Relaxed structures from a DFT study of the etch step (*O)2SiF(OH) + H2O(g) → (*O)SiF(OH)2 + *OH (H2O breaking the Si-O back bond) on α-quartz SiO2(0001) with 9.7 geminal silanols per nm²

They can include metastable forms and reference structures, such as a clean host or a free molecule. Learned potentials proposed many of the starting structures, and made any amorphous part.

A slab (FH29O84Si35), relaxed in r2SCAN+rVV10 with the first 56 atoms held:
149
Lattice="12.8783 0 0 -6.4392 11.153 0 0 0 25" pbc="T T F"
O 4.898 0.035 6
H 0.004 0.703 6.009
O 0.299 1.628 6
H 8.283 2.296 6.009
O 8.578 3.221 6
H 3.683 3.89 6.009
O 3.978 4.815 6
H -0.916 5.483 6.009
O -0.621 6.408 6
H 7.363 7.076 6.009
O 7.658 8.001 6
H 2.764 8.669 6.009
O 3.058 9.595 6
H -1.836 10.263 6.009
H 6.634 0.006 6.192
H 2.035 1.599 6.192
H 10.314 3.192 6.192
H 5.714 4.786 6.192
H 1.115 6.379 6.192
H -3.484 7.972 6.192
H 4.794 9.565 6.192
O 7.541 0.274 6.441
O 2.942 1.867 6.441
O -1.658 3.46 6.441
O 6.621 5.053 6.441
O 2.022 6.647 6.441
O -2.578 8.24 6.441
O 5.701 9.833 6.441
Si 4.106 0.968 7.098
Si -0.493 2.562 7.098
Si 7.786 4.155 7.098
Si 3.187 5.748 7.098
Si -1.413 7.341 7.098
Si 6.866 8.935 7.098
Si 2.267 10.528 7.098
O 9.677 0.513 7.697
O 5.077 2.107 7.697
O 0.478 3.7 7.697
O 8.757 5.293 7.697
O 4.157 6.887 7.697
O -0.442 8.48 7.697
O -5.042 10.073 7.697
O -0.869 1.538 8.291
O 7.41 3.131 8.291
O 2.81 4.724 8.291
O -1.789 6.317 8.291
O 6.49 7.911 8.291
O 1.891 9.504 8.291
O -2.709 11.097 8.291
Si 10.744 0.739 8.89
Si 6.144 2.333 8.89
Si 1.545 3.926 8.89
Si -3.054 5.519 8.89
Si 5.225 7.113 8.89
Si 0.625 8.706 8.89
Si -3.974 10.299 8.89
O 6.634 0.91 9.467
O 2.04 2.523 9.518
O 10.298 4.104 9.49
O 5.701 5.697 9.494
O 1.113 7.291 9.482
O -3.498 8.883 9.491
O 4.78 10.468 9.472
O 10.06 1.578 10.09
O 5.474 3.16 10.104
O 0.85 4.769 10.083
O 9.147 6.363 10.099
O 4.493 7.936 10.066
O -0.057 9.541 10.094
O -4.647 11.139 10.094
Si 1.741 1.474 10.715
Si 10.017 3.07 10.702
Si 5.421 4.659 10.701
Si 0.828 6.261 10.693
Si -3.781 7.856 10.707
Si 4.431 9.43 10.661
Si -0.102 11.041 10.681
O 4.87 0.123 11.309
O 0.27 1.696 11.338
O 2.961 9.685 11.273
O 8.564 3.297 11.366
O 3.958 4.848 11.358
O -0.622 6.514 11.359
O 7.651 8.105 11.383
O 7.431 0.134 11.845
O -1.731 3.3 11.834
O 6.55 4.895 11.832
O 1.963 6.473 11.823
O -2.647 8.105 11.842
O 5.511 9.607 11.835
O 2.852 1.655 11.885
Si 2.325 10.605 12.444
Si 4.164 0.949 12.501
Si -0.429 2.603 12.479
Si 7.847 4.207 12.496
Si 3.259 5.778 12.484
Si -1.329 7.428 12.489
Si 6.854 9.005 12.475
O 9.834 0.551 12.931
H -4.18 10.239 12.853
O 0.636 3.7 12.988
O 8.895 5.305 13.038
O 4.336 6.858 12.991
O -0.286 8.529 13.038
O -5.138 10.263 12.964
O 5.178 2.012 13.144
O 1.949 9.727 13.746
O -2.715 11.036 13.65
O -0.86 1.748 13.779
O 7.39 3.328 13.768
O 2.815 4.925 13.784
O -1.766 6.551 13.772
O 6.476 8.146 13.786
Si 10.745 0.86 14.247
Si 6.183 2.428 14.349
Si 1.554 4.045 14.278
Si -3.04 5.702 14.295
Si 5.249 7.221 14.285
Si 0.73 8.813 14.277
O 1.475 7.509 14.878
O 4.984 10.726 14.929
O 6.989 1.206 15.037
O 2.276 2.787 14.996
O 6.03 5.984 14.975
H -5.406 10.953 14.975
O -2.341 4.459 15.058
H 1.04 6.664 15.113
H 4.558 9.876 15.139
O 9.845 1.795 15.245
H 10.153 3.567 15.181
H 5.633 5.124 15.214
Si -3.178 10.781 15.19
H 6.6 0.356 15.315
H 8.894 1.583 15.279
H 1.809 1.992 15.307
H -0.315 4.777 15.288
O 0.642 4.951 15.291
H 8.021 6.54 15.288
O 8.979 6.708 15.26
H 3.355 7.862 15.274
O 4.306 8.073 15.31
O 5.319 3.362 15.376
O -0.055 9.684 15.411
O 1.76 0.134 15.522
H 4.378 3.14 15.455
H -3.34 8.452 15.482
O -2.81 9.266 15.595
H -0.939 9.366 15.666
F 4.2 0.545 16.076

A slab (FH29O84Si35), relaxed in r2SCAN+rVV10 with the first 56 atoms held:
149
Lattice="12.8783 0 0 -6.4392 11.153 0 0 0 25" pbc="T T F"
O 4.898 0.035 6
H 0.004 0.703 6.009
O 0.299 1.628 6
H 8.283 2.296 6.009
O 8.578 3.222 6
H 3.683 3.89 6.009
O 3.978 4.815 6
H -0.916 5.483 6.009
O -0.621 6.408 6
H 7.363 7.076 6.009
O 7.658 8.001 6
H 2.764 8.669 6.009
O 3.058 9.595 6
H -1.836 10.263 6.009
H 6.634 0.006 6.192
H 2.035 1.599 6.192
H 10.314 3.192 6.192
H 5.714 4.786 6.192
H 1.115 6.379 6.192
H -3.484 7.972 6.192
H 4.794 9.565 6.192
O 7.541 0.274 6.441
O 2.942 1.867 6.441
O -1.658 3.46 6.441
O 6.621 5.054 6.441
O 2.022 6.647 6.441
O -2.578 8.24 6.441
O 5.701 9.833 6.441
Si 4.106 0.968 7.098
Si -0.493 2.562 7.098
Si 7.786 4.155 7.098
Si 3.186 5.748 7.098
Si -1.413 7.342 7.098
Si 6.866 8.935 7.098
Si 2.267 10.528 7.098
O 9.677 0.514 7.697
O 5.077 2.107 7.697
O 0.478 3.7 7.697
O 8.757 5.293 7.697
O 4.157 6.887 7.697
O -0.442 8.48 7.697
O -5.042 10.073 7.697
O -0.869 1.538 8.291
O 7.41 3.131 8.291
O 2.81 4.724 8.291
O -1.789 6.317 8.291
O 6.49 7.911 8.291
O 1.891 9.504 8.291
O -2.709 11.097 8.291
Si 10.744 0.739 8.89
Si 6.144 2.333 8.89
Si 1.545 3.926 8.89
Si -3.054 5.519 8.89
Si 5.224 7.113 8.89
Si 0.625 8.706 8.89
Si -3.974 10.299 8.89
O 6.616 0.91 9.481
O 2.039 2.529 9.533
O 10.301 4.104 9.491
O 5.704 5.699 9.492
O 1.115 7.292 9.481
O -3.489 8.887 9.49
O 4.774 10.466 9.472
O 10.061 1.576 10.091
O 5.476 3.167 10.1
O 0.856 4.772 10.085
O 9.146 6.37 10.096
O 4.487 7.932 10.066
O -0.055 9.539 10.098
O -4.664 11.146 10.074
Si 1.745 1.466 10.722
Si 10.015 3.068 10.697
Si 5.429 4.662 10.699
Si 0.843 6.263 10.694
Si -3.771 7.866 10.711
Si 4.428 9.426 10.659
Si -0.113 11.036 10.693
O 4.864 0.091 11.344
O 2.959 9.679 11.279
O 0.273 1.694 11.35
O 8.56 3.292 11.358
O 3.972 4.853 11.367
O -0.6 6.503 11.376
O 7.663 8.127 11.389
O 7.434 0.134 11.846
O -1.739 3.297 11.838
O 6.563 4.908 11.826
O 1.985 6.486 11.819
O -2.625 8.091 11.833
O 5.506 9.602 11.833
O 2.848 1.642 11.9
Si 2.325 10.605 12.444
Si 4.166 0.952 12.518
Si -0.432 2.61 12.476
Si 7.859 4.217 12.484
Si 3.276 5.791 12.484
Si -1.314 7.429 12.49
Si 6.877 9.047 12.467
O 9.846 0.543 12.932
O -5.043 10.277 12.861
O 0.624 3.72 12.984
O 8.923 5.308 13.013
O 4.358 6.868 12.995
O -0.269 8.53 13.04
O 5.201 2.071 13.056
H -5.32 10.825 13.608
O 3.827 0.001 13.779
O -0.85 1.746 13.779
O 7.405 3.354 13.769
O 2.816 4.941 13.784
O -1.752 6.564 13.785
O 6.494 8.204 13.798
O 1.951 9.741 13.758
Si 10.742 0.873 14.249
Si 6.172 2.454 14.296
Si 1.548 4.068 14.266
Si -3.03 5.707 14.281
Si 5.273 7.259 14.278
Si 0.737 8.819 14.282
O 1.491 7.521 14.889
O 6.954 1.22 14.996
O 2.256 2.796 14.983
O 6.058 6.026 14.978
O 4.967 10.753 14.98
O -2.334 4.467 15.054
H 1.055 6.675 15.119
H 4.54 9.888 15.13
H 8.88 1.616 15.246
O 9.833 1.82 15.227
H 10.154 3.577 15.17
H 5.66 5.16 15.19
H 8.009 6.532 15.245
O 8.967 6.703 15.237
Si -3.147 10.756 15.23
H 6.556 0.378 15.28
H 1.753 2.018 15.266
O 5.3 3.382 15.326
H -0.32 4.802 15.272
O 0.64 4.966 15.289
H 3.369 7.878 15.265
O 4.317 8.102 15.302
O 1.737 0.104 15.387
H 4.355 3.172 15.388
H -3.356 8.415 15.404
O -0.057 9.681 15.42
O -2.864 9.229 15.639
H -0.919 9.335 15.703
H -5.354 10.756 15.887
F 4.152 0.453 16.257
